Relaxed structures: Pm-3m LaMg(100) on Cmce LaOS(201)

10 cells of LaMg(100) on 3 of LaOS(201), with [03-1] along [1-3-2]; the film is strained by +0.3% and +0.0% in the plane and −0.3% along its normal. The learned potential PET-MAD placed the film on the substrate, for up to three pairs of terminations. DFT then relaxed up to 6 Å on each side of the interface, with the rest of the substrate held and the rest of the film rigid, and the same atoms of each slab alone.

The interface (84 La, 30 Mg, 54 O and 54 S atoms), relaxed in r2SCAN+rVV10:
222
Lattice="-8.8912 -8.8638 0 8.8912 -8.8638 0 0 0 44.8" pbc="T T F"
S -4.224 -8.021 6.714
S 1.704 -8.021 6.714
S 7.631 -8.021 6.714
O -4.152 -12.848 6.81
O 1.775 -12.848 6.81
O -1.188 -3.984 6.81
La 0.291 -14.381 7.211
La -2.672 -5.517 7.211
La 3.255 -5.517 7.211
S 0.141 -17.184 8.238
S -2.823 -8.32 8.238
S 3.104 -8.32 8.238
La -3.052 -12.347 8.596
La 2.875 -12.347 8.596
La -0.089 -3.483 8.596
O -1.362 -14.104 8.834
O -4.326 -5.24 8.834
O 1.602 -5.24 8.834
O 1.632 -14.265 9.098
O -1.331 -5.401 9.098
O 4.596 -5.401 9.098
La -5.697 -7.271 9.264
La 0.231 -7.271 9.264
La 6.158 -7.271 9.264
S -5.142 -10.238 9.476
S 0.786 -10.238 9.476
S 6.713 -10.238 9.476
S -0.757 -11.206 10.549
S 5.17 -11.206 10.549
S 2.207 -2.343 10.549
La 0.094 -14.323 10.875
La -2.87 -5.459 10.875
La 3.058 -5.459 10.875
O -7.312 -7.394 11.106
O -1.385 -7.394 11.106
O 4.543 -7.394 11.106
O -1.403 -16.116 11.194
O -4.366 -7.252 11.194
O 1.561 -7.252 11.194
La -2.956 -9.188 11.461
La 2.972 -9.188 11.461
La 0.008 -0.324 11.461
S -3.7 -12.207 11.678
S 2.227 -12.207 11.678
S -0.737 -3.344 11.678
S -2.224 -13.236 12.787
S 3.703 -13.236 12.787
S 0.739 -4.372 12.787
La -5.928 -7.434 13.022
La 0 -7.434 13.022
La 5.927 -7.434 13.022
O -7.442 -9.298 13.338
O -4.478 -9.298 13.338
O -1.514 -9.298 13.338
O 1.45 -9.298 13.338
O 4.413 -9.298 13.338
O 7.377 -9.298 13.338
La -5.927 -11.162 13.654
La 0 -11.162 13.654
La 5.928 -11.162 13.654
S 0.739 -14.224 13.888
S -2.224 -5.361 13.888
S 3.703 -5.361 13.888
S -0.739 -15.214 14.991
S -3.703 -6.35 14.991
S 2.224 -6.35 14.991
La -2.964 -9.413 15.225
La 2.964 -9.413 15.225
La 0 -0.549 15.225
O -4.413 -11.277 15.541
O -1.45 -11.277 15.541
O 1.514 -11.277 15.541
O 4.478 -11.277 15.541
O -1.45 -2.413 15.541
O 1.514 -2.413 15.541
La -2.964 -13.141 15.857
La 2.964 -13.141 15.857
La 0 -4.277 15.857
S -6.667 -7.339 16.092
S -0.739 -7.339 16.092
S 5.188 -7.339 16.092
S -5.188 -8.329 17.194
S 0.739 -8.329 17.194
S 6.667 -8.329 17.194
La -5.928 -11.392 17.428
La 0 -11.392 17.428
La 5.928 -11.392 17.428
O -4.478 -13.255 17.744
O -1.514 -13.255 17.744
O 1.45 -13.255 17.744
O 4.413 -13.255 17.744
O -1.514 -4.392 17.744
O 1.449 -4.392 17.744
La 0 -15.119 18.06
La -2.964 -6.256 18.06
La 2.964 -6.256 18.06
S -8.152 -9.318 18.295
S -2.224 -9.318 18.295
S 3.703 -9.318 18.295
S -3.703 -10.308 19.397
S 2.224 -10.308 19.397
S -0.739 -1.444 19.397
La -2.964 -13.37 19.631
La 2.964 -13.37 19.631
La 0 -4.506 19.631
O -1.449 -15.234 19.948
O 1.514 -15.234 19.948
O -4.413 -6.37 19.948
O -1.45 -6.37 19.948
O 1.514 -6.37 19.948
O 4.478 -6.37 19.948
La -5.928 -8.234 20.264
La 0 -8.234 20.264
La 5.928 -8.234 20.264
S -0.739 -11.297 20.498
S 5.188 -11.297 20.498
S 2.224 -2.433 20.498
S -5.122 -12.275 21.519
S 0.756 -12.263 21.632
S -2.216 -3.48 21.601
La -2.971 -6.438 21.782
La 2.925 -6.445 21.839
La 0.016 -15.359 21.877
O -7.457 -8.402 22.126
O 7.426 -8.37 22.139
O 1.411 -8.337 22.142
O 4.415 -8.336 22.127
O -4.485 -8.33 22.205
O -1.526 -8.224 22.168
La -2.964 -10.196 22.409
La 2.908 -10.146 22.449
La -0.044 -1.498 22.386
S 0.629 -4.627 22.661
S 3.62 -13.436 22.828
S -2.216 -13.262 22.802
S 1.987 -14.308 24.014
La -6.026 -8.617 24.004
La 6.022 -8.411 23.987
La -0.018 -8.216 24.022
S 5.261 -5.407 24.011
O 1.484 -1.69 24.218
O -4.478 -10.492 24.305
O 4.371 -10.19 24.35
O -1.461 -10.149 24.268
O -1.565 -1.631 24.322
O 1.435 -10.106 24.433
La 2.925 -3.607 24.431
La 5.563 -12.17 24.644
La 0.008 -12.041 24.696
S 2.455 -6.875 25.072
S -0.366 -15.25 25.249
S -1.176 -4.989 25.609
La 0.01 -2.312 25.933
La -2.977 -10.126 26.04
S -4.433 -7.277 26.02
La 3.034 -9.459 26.087
O -1.523 -11.998 26.509
O 1.807 -3.766 26.483
O 4.659 -12.571 26.728
S 5.733 -8.168 26.764
La 1.846 -15.175 27.118
La -2.304 -14.059 27.229
S -1.223 -8.057 27.374
La 1.016 -5.91 27.413
S -7.293 -9.161 27.558
La -2.871 -5.29 27.86
La -0.355 -10.639 28.339
La 3.234 -11.925 28.41
La 2.712 -2.879 28.49
La 7.687 -9.592 28.629
La -4.245 -8.491 28.62
La 4.792 -8.371 29.303
Mg -3.199 -11.361 29.99
Mg -1.21 -7.607 30.047
Mg -0.15 -3.847 30.041
Mg 0.286 -13.328 30.113
Mg 1.853 -9.031 30.172
Mg -7.173 -8.864 30.209
Mg 3.803 -5.527 30.213
Mg -5.373 -5.829 30.299
Mg -1.301 -15.949 30.433
Mg 5.648 -11.332 30.573
La -4.172 -8.515 32.135
La 1.151 -6.454 32.104
La 2.779 -2.85 32.112
La 2.771 -11.863 32.194
La -0.671 -10.254 32.175
La -2.496 -5.112 32.183
La -2.512 -13.626 32.291
La 4.715 -8.382 32.308
La -0.687 -1.242 32.32
La 1.166 -15.487 32.493
Mg 0.205 -12.813 34.242
Mg -3.352 -11.04 34.242
Mg 5.539 -11.04 34.242
Mg -6.908 -9.267 34.242
Mg 1.983 -9.267 34.242
Mg -1.573 -7.495 34.242
Mg 7.318 -7.495 34.242
Mg -5.13 -5.722 34.242
Mg 3.761 -5.722 34.242
Mg 0.205 -3.949 34.242
La 1.093 -15.475 36.222
La -2.464 -13.702 36.222
La 2.871 -11.929 36.222
La -0.686 -10.156 36.222
La -4.242 -8.383 36.222
La 4.649 -8.383 36.222
La 1.092 -6.611 36.222
La -2.464 -4.838 36.222
La 2.871 -3.065 36.222
La -0.686 -1.292 36.222
Mg 0.205 -12.819 38.192
Mg -3.351 -11.046 38.192
Mg 5.54 -11.046 38.192
Mg -6.908 -9.273 38.192
Mg 1.984 -9.273 38.192
Mg -1.573 -7.501 38.192
Mg 7.318 -7.501 38.192
Mg -5.129 -5.728 38.192
Mg 3.762 -5.728 38.192
Mg 0.205 -3.955 38.192

The strained slab of Pm-3m LaMg(100) alone (30 La and 30 Mg atoms), relaxed in r2SCAN+rVV10:
60
Lattice="-8.8912 -8.8638 0 8.8912 -8.8638 0 0 0 23.04" pbc="T T F"
La 1.115 -15.452 6.688
La -2.44 -13.678 6.689
La 2.895 -11.907 6.688
La -0.674 -10.136 6.686
La -4.226 -8.357 6.689
La 4.658 -8.351 6.703
La 1.109 -6.585 6.69
La -2.436 -4.813 6.688
La 2.889 -3.041 6.675
La -0.66 -1.268 6.683
Mg 0.229 -12.788 8.529
Mg -3.341 -11.019 8.526
Mg 5.564 -11.016 8.525
Mg -6.886 -9.248 8.527
Mg 1.994 -9.247 8.529
Mg -1.555 -7.473 8.528
Mg 7.343 -7.472 8.526
Mg -5.106 -5.695 8.529
Mg 3.779 -5.683 8.527
Mg 0.229 -3.919 8.529
La 1.113 -15.448 10.467
La -2.444 -13.674 10.467
La 2.895 -11.896 10.468
La -0.673 -10.129 10.468
La -4.223 -8.355 10.468
La 4.666 -8.348 10.459
La 1.113 -6.581 10.466
La -2.44 -4.809 10.467
La 2.888 -3.034 10.474
La -0.668 -1.26 10.471
Mg 0.226 -12.785 12.416
Mg -3.331 -11.012 12.416
Mg 5.561 -11.012 12.416
Mg -6.887 -9.24 12.416
Mg 2.004 -9.24 12.416
Mg -1.552 -7.467 12.416
Mg 7.339 -7.467 12.416
Mg -5.109 -5.694 12.416
Mg 3.782 -5.694 12.416
Mg 0.226 -3.921 12.416
La 1.114 -15.447 14.396
La -2.443 -13.674 14.396
La 2.892 -11.901 14.396
La -0.665 -10.129 14.396
La -4.221 -8.356 14.396
La 4.67 -8.356 14.396
La 1.114 -6.583 14.396
La -2.443 -4.81 14.396
La 2.892 -3.038 14.396
La -0.665 -1.265 14.396
Mg 0.226 -12.791 16.366
Mg -3.33 -11.018 16.366
Mg 5.561 -11.018 16.366
Mg -6.886 -9.246 16.366
Mg 2.005 -9.246 16.366
Mg -1.552 -7.473 16.366
Mg 7.339 -7.473 16.366
Mg -5.108 -5.7 16.366
Mg 3.783 -5.7 16.366
Mg 0.227 -3.928 16.366
